Relaxed structures from a DFT study of the aqueous cleavage of the Si-O bond of Si(CH3)2(CH2OC(O)(C(CH3)(=CH2)))-OCH2CH3 by OH⁻; 3 further explicit waters

They can include metastable forms and fragments. Learned potentials proposed many of the starting structures.

The reactants' complex (9 C, 25 H, 7 O and 1 Si atoms, charge -1, singlet), relaxed in B3LYP-D4 in a continuum of water:
42
pbc="F F F"
C 3.907 2.804 0.489
C 3.143 1.724 0.716
C 3.673 0.317 0.755
C 1.68 1.938 0.933
O 1.12 3.028 0.943
O 1.029 0.791 1.116
C -0.408 0.813 1.295
Si -1.048 -0.954 1.138
C -0.079 -2.115 2.218
C -2.864 -0.949 1.536
O -0.788 -1.322 -0.478
C -0.581 -2.637 -1.024
C -1.833 -3.493 -0.971
O 0.861 0.433 -2.106
O -0.934 3.998 -0.886
O -2.619 0.153 -2.147
O -1.023 2.166 -2.75
H 3.479 3.809 0.466
H 4.982 2.702 0.319
H 3.193 -0.308 -0.015
H 4.759 0.312 0.585
H 3.466 -0.16 1.726
H -0.64 1.241 2.285
H -0.862 1.467 0.536
H 0.991 -2.107 1.958
H -0.179 -1.809 3.273
H -0.451 -3.148 2.128
H -3.024 -0.629 2.579
H -3.413 -0.26 0.875
H -3.293 -1.956 1.417
H 0.249 -3.124 -0.485
H -0.258 -2.489 -2.066
H -2.669 -3.001 -1.492
H -1.641 -4.461 -1.462
H -2.14 -3.696 0.067
H 0.368 -0.158 -1.506
H -0.288 3.643 -0.251
H -0.964 3.312 -1.633
H -2.025 -0.391 -1.594
H -2.044 0.935 -2.422
H 0.173 1.113 -2.392
H -1.007 2.465 -3.67

The products' complex (9 C, 25 H, 7 O and 1 Si atoms, charge -1, singlet), relaxed in B3LYP-D4 in a continuum of water:
42
pbc="F F F"
C -0.668 0.196 -3.684
C 0.358 -0.226 -2.927
C 1.769 0.272 -3.083
C 0.068 -1.235 -1.862
O -0.974 -1.88 -1.785
O 1.071 -1.359 -1.003
C 0.963 -2.24 0.152
Si 0.734 -1.244 1.77
C 2.241 -0.145 1.953
C 0.722 -2.539 3.126
O -0.954 1.936 0.618
C 0.194 2.287 -0.152
C -0.177 3.288 -1.231
O -0.642 -0.39 1.728
O -2.663 -1.524 0.474
O -1.818 0.243 4
O -3.206 1.007 -0.677
H -0.514 0.943 -4.467
H -1.68 -0.186 -3.533
H 2.465 -0.562 -3.266
H 1.835 0.977 -3.924
H 2.115 0.783 -2.171
H 1.913 -2.795 0.179
H 0.149 -2.96 -0.012
H 2.32 0.567 1.117
H 3.167 -0.744 1.982
H 2.185 0.438 2.888
H 1.647 -3.14 3.12
H -0.133 -3.227 3.011
H 0.638 -2.06 4.116
H 0.972 2.714 0.509
H 0.623 1.381 -0.609
H -0.607 4.203 -0.79
H -0.913 2.86 -1.931
H 0.718 3.574 -1.807
H -0.784 1.047 1.071
H -1.916 -1.107 1.007
H -2.195 -1.845 -0.319
H -1.358 0.008 3.135
H -2.104 1.161 3.883
H -2.404 1.431 -0.286
H -3.155 0.093 -0.32

An intermediate (9 C, 25 H, 7 O and 1 Si atoms, charge -1, singlet), relaxed in B3LYP-D4 in a continuum of water:
42
pbc="F F F"
C 2.531 -3.211 -0.214
C 1.848 -2.405 -1.044
C 1.295 -2.854 -2.369
C 1.626 -0.987 -0.622
O 2.14 -0.478 0.375
O 0.823 -0.334 -1.438
C 0.445 1.037 -1.136
Si -0.963 1.354 0.153
C -0.556 1.711 1.966
C -2.722 1.594 -0.514
O -1.167 -0.414 0.584
C -1.719 -1.398 -0.266
C -2.977 -2.02 0.33
O 0.24 -1.686 2.421
O 3.206 1.963 1.321
O 1.704 4.14 0.492
O -0.61 3.199 -0.232
H 2.715 -4.256 -0.475
H 2.915 -2.848 0.742
H 1.692 -2.239 -3.193
H 1.555 -3.904 -2.558
H 0.198 -2.753 -2.395
H 0.133 1.44 -2.11
H 1.347 1.582 -0.827
H 0.424 1.279 2.227
H -1.298 1.233 2.626
H -0.524 2.784 2.2
H -3.234 2.335 0.124
H -2.701 2.022 -1.531
H -3.344 0.689 -0.54
H -1.948 -0.974 -1.261
H -0.974 -2.196 -0.439
H -3.371 -2.811 -0.329
H -2.757 -2.472 1.312
H -3.767 -1.265 0.473
H -0.299 -1.173 1.746
H 2.653 2.727 1.031
H 2.757 1.174 0.958
H 1.524 4.736 1.234
H 0.794 3.787 0.209
H 1.152 -1.543 2.123
H -0.787 3.434 -1.154
